Relaxed structures: CdTe/Cd0.25Mg0.75Te on CdTe(110)

Each layer is strained to the substrate's lattice, and an alloy is one quasirandom cell.

Bulk Cd0.25Mg0.75Te, strained in its (110) plane (4 Cd, 12 Mg and 16 Te atoms), relaxed in r2SCAN+rVV10:
32
Lattice="9.232 0 0 0 13.056 0 0 0 9.0748" pbc="T T T"
Te 2.309 4.929 1.104
Te 6.925 4.926 1.103
Mg 0.001 6.521 1.131
Mg 4.617 6.521 1.132
Te 2.333 11.426 1.113
Te 6.892 11.409 1.134
Mg 4.616 13.049 1.131
Cd 9.224 13.034 1.116
Te 0.001 1.624 3.421
Te 4.617 1.608 3.404
Cd 2.313 3.269 3.403
Cd 6.921 3.269 3.404
Te 4.646 8.144 3.406
Te 9.204 8.149 3.404
Cd 2.309 9.769 3.416
Mg 6.923 9.784 3.407
Te 2.31 4.931 5.703
Te 6.924 4.928 5.704
Mg 0.001 6.521 5.675
Mg 4.618 6.521 5.676
Te 6.924 11.432 5.673
Te 2.309 11.451 5.703
Mg 4.618 13.044 5.676
Mg 9.231 13.038 5.674
Te 4.616 1.643 7.941
Te 9.231 1.665 7.907
Mg 2.31 3.251 7.94
Mg 6.921 3.25 7.939
Te -0.001 8.176 7.941
Te 4.617 8.172 7.941
Mg 2.308 9.773 7.939
Mg 6.923 9.78 7.939

A superlattice of the two layers (40 Cd, 24 Mg and 64 Te atoms), relaxed in r2SCAN:
128
Lattice="9.232 0 0 0 13.056 0 0 0 36.6137" pbc="T T T"
Te 2.308 4.876 1.11
Te 6.924 4.877 1.112
Cd 0 6.524 1.122
Cd 4.616 6.524 1.123
Te 2.308 11.407 1.112
Te 6.924 11.406 1.107
Cd 0 13.052 1.126
Cd 4.616 13.054 1.122
Te 0 1.624 3.441
Te 4.616 1.622 3.441
Cd 2.309 3.262 3.438
Cd 6.923 3.262 3.439
Te 0 8.15 3.44
Te 4.616 8.151 3.44
Cd 2.308 9.79 3.438
Cd 6.924 9.79 3.435
Te 2.308 4.888 5.754
Te 6.924 4.888 5.755
Cd 0 6.523 5.756
Cd 4.616 6.523 5.755
Te 2.308 11.415 5.754
Te 6.924 11.415 5.752
Cd 4.616 13.05 5.756
Cd 0 13.05 5.755
Te 0 1.625 8.067
Te 4.616 1.624 8.07
Cd 2.308 3.26 8.069
Cd 6.924 3.26 8.069
Te 0 8.153 8.07
Te 4.616 8.153 8.069
Cd 2.308 9.788 8.069
Cd 6.924 9.788 8.069
Te 2.308 4.889 10.382
Te 6.924 4.89 10.381
Cd 0 6.524 10.384
Cd 4.616 6.525 10.383
Te 2.308 11.417 10.382
Te 6.924 11.416 10.384
Cd 0 13.05 10.38
Cd 4.616 13.051 10.384
Te 0 1.623 12.693
Te 4.616 1.622 12.7
Cd 2.308 3.258 12.693
Cd 6.924 3.258 12.692
Te 0 8.152 12.7
Te 4.616 8.153 12.698
Cd 2.308 9.787 12.695
Cd 6.924 9.788 12.698
Te 2.308 4.887 15.006
Te 6.923 4.888 15.004
Cd 0 6.526 15.016
Cd 4.615 6.524 15.011
Te 2.308 11.414 15.01
Te 6.923 11.414 15.016
Cd 0 13.05 15.006
Cd 4.616 13.053 15.018
Te 4.616 1.614 17.347
Te 9.23 1.635 17.313
Cd 2.314 3.267 17.329
Cd 6.916 3.267 17.325
Te -0.001 8.139 17.345
Te 4.616 8.132 17.341
Cd 2.309 9.779 17.32
Cd 6.922 9.782 17.33
Te 2.309 4.954 19.61
Te 6.924 4.951 19.607
Mg 0 6.527 19.619
Mg 4.617 6.526 19.618
Te 2.338 11.446 19.61
Te 6.891 11.424 19.642
Cd 9.225 13.04 19.609
Mg 4.622 13.053 19.613
Te 0 1.629 21.916
Te 4.617 1.607 21.888
Cd 2.314 3.274 21.894
Cd 6.919 3.274 21.894
Te 4.65 8.149 21.888
Te 9.201 8.153 21.887
Cd 2.311 9.772 21.899
Mg 6.925 9.786 21.898
Te 2.31 4.945 24.19
Te 6.922 4.942 24.192
Mg 0 6.529 24.159
Mg 4.617 6.529 24.159
Te 6.923 11.436 24.154
Te 2.31 11.459 24.187
Mg 4.623 13.044 24.162
Mg 9.226 13.034 24.162
Te 4.617 1.653 26.41
Te 9.23 1.677 26.378
Mg 2.314 3.254 26.415
Mg 6.917 3.254 26.415
Te 4.617 8.182 26.411
Te 9.23 8.185 26.412
Mg 2.308 9.769 26.408
Mg 6.922 9.779 26.405
Te 2.309 4.94 28.643
Te 6.924 4.937 28.643
Te 2.338 11.433 28.645
Mg 4.62 -0.001 28.661
Mg 0 6.529 28.666
Mg 4.617 6.529 28.667
Te 6.889 11.41 28.671
Cd 9.224 13.039 28.659
Te 4.616 1.607 30.939
Cd 2.313 3.277 30.945
Cd 6.919 3.277 30.946
Te 4.65 8.148 30.941
Te 9.201 8.153 30.937
Mg 6.924 9.79 30.946
Te 0 1.626 30.97
Cd 2.311 9.775 30.951
Te 2.309 4.946 33.243
Te 6.924 4.942 33.248
Mg 0 6.527 33.207
Mg 4.617 6.527 33.211
Te 6.923 11.439 33.203
Te 2.31 11.461 33.241
Mg 4.623 13.042 33.21
Mg 9.226 13.035 33.22
Te -0.001 1.668 35.441
Te 4.617 1.669 35.436
Te 4.617 8.203 35.443
Te 9.231 8.202 35.441
Mg 2.307 3.248 35.461
Mg 6.925 3.248 35.465
Mg 2.308 9.777 35.465
Mg 6.924 9.784 35.455
